Relaxed crystal structures

IrSn2 (Cmce), relaxed in r2SCAN:
{"group": "Cmce", "cell": {"a": 12.232, "b": 6.357, "c": 6.36}, "sites": [["Ir", "8d", 0.1194, 0, 0], ["Sn", "8e", 0.25, 0.2456, 0.25], ["Sn", "8f", 0, 0.3403, 0.1596]]}

Ir4Sn5 (P-4c2), relaxed in r2SCAN:
{"group": "P-4c2", "cell": {"a": 6.047, "c": 19.692}, "sites": [["Ir", "2c", 0, 0, 0], ["Ir", "4i", 0, 0.5, 0.9468], ["Ir", "4h", 0.5, 0.5, 0.1401], ["Ir", "4i", 0, 0.5, 0.1724], ["Ir", "2a", 0, 0, 0.25], ["Sn", "4e", 0.3138, 0.3138, 0.25], ["Sn", "8j", 0.2061, 0.3375, 0.0553], ["Sn", "8j", 0.1466, 0.231, 0.8549]]}

IrSn2 (Im-3m), relaxed in r2SCAN:
{"group": "Im-3m", "cell": {"a": 9.507}, "sites": [["Ir", "12e", 0.3448, 0, 0], ["Ir", "2a", 0, 0, 0], ["Sn", "12d", 0.25, 0, 0.5], ["Sn", "16f", 0.1659, 0.1659, 0.1659]]}

Ir3Sn7 (Im-3m), relaxed in LDA:
{"group": "Im-3m", "cell": {"a": 9.318}, "sites": [["Ir", "12e", 0.3428, 0, 0], ["Sn", "12d", 0.25, 0, 0.5], ["Sn", "16f", 0.165, 0.165, 0.165]]}
